Relaxed surfaces of TiAuGa2 (P4/mmm)

Miller indices refer to the conventional cell with roughly a = 4.1 Å, c = 3.9 Å. A slab's termination, or an adsorbate's site, needn't be the most stable one. Unless it was free, the lattice is the bulk crystal's, which may come from another functional.

A (111) slab with OH added as an adsorbate (4 Au, 8 Ga, 1 H, 1 O and 4 Ti atoms), relaxed in RPBE with the first 8 atoms held:
18
Lattice="5.6994 0 0 2.68 5.03 0 0 0 21.7382" pbc="T T F"
Au 1.563 0.938 5.937
Ga 4.449 0.853 5.928
Ga 2.845 3.525 5.928
Ti 5.666 3.401 6.42
Ti 2.986 1.792 8.205
Ga 5.837 1.735 8.533
Ga 4.276 4.336 8.533
Au 7.247 4.35 8.455
Ga 1.713 2.749 10.742
Ga 3.223 0.224 10.752
Au 4.528 2.725 10.778
Ti 0.356 0.223 10.97
Au 1.768 1.097 13.169
Ga 4.587 1.192 13.172
Ga 3.196 3.515 13.173
Ti 6.042 3.654 13.318
O 6.095 3.76 15.145
H 5.747 4.359 15.819

A (111) slab (4 Au, 8 Ga and 4 Ti atoms), relaxed in RPBE with the first 8 atoms held:
16
Lattice="5.6994 0 0 2.68 5.03 0 0 0 21.7382" pbc="T T F"
Au 1.563 0.938 5.937
Ga 4.449 0.853 5.928
Ga 2.845 3.525 5.928
Ti 5.666 3.401 6.42
Ti 2.986 1.792 8.205
Ga 5.837 1.735 8.533
Ga 4.276 4.336 8.533
Au 7.247 4.35 8.455
Ga 3.218 0.269 10.715
Ga 1.754 2.709 10.714
Au 4.478 2.684 10.784
Ti 0.376 0.223 11.026
Ti 6.047 3.625 12.83
Au 1.779 1.063 13.317
Ga 4.589 1.131 13.319
Ga 3.161 3.512 13.318
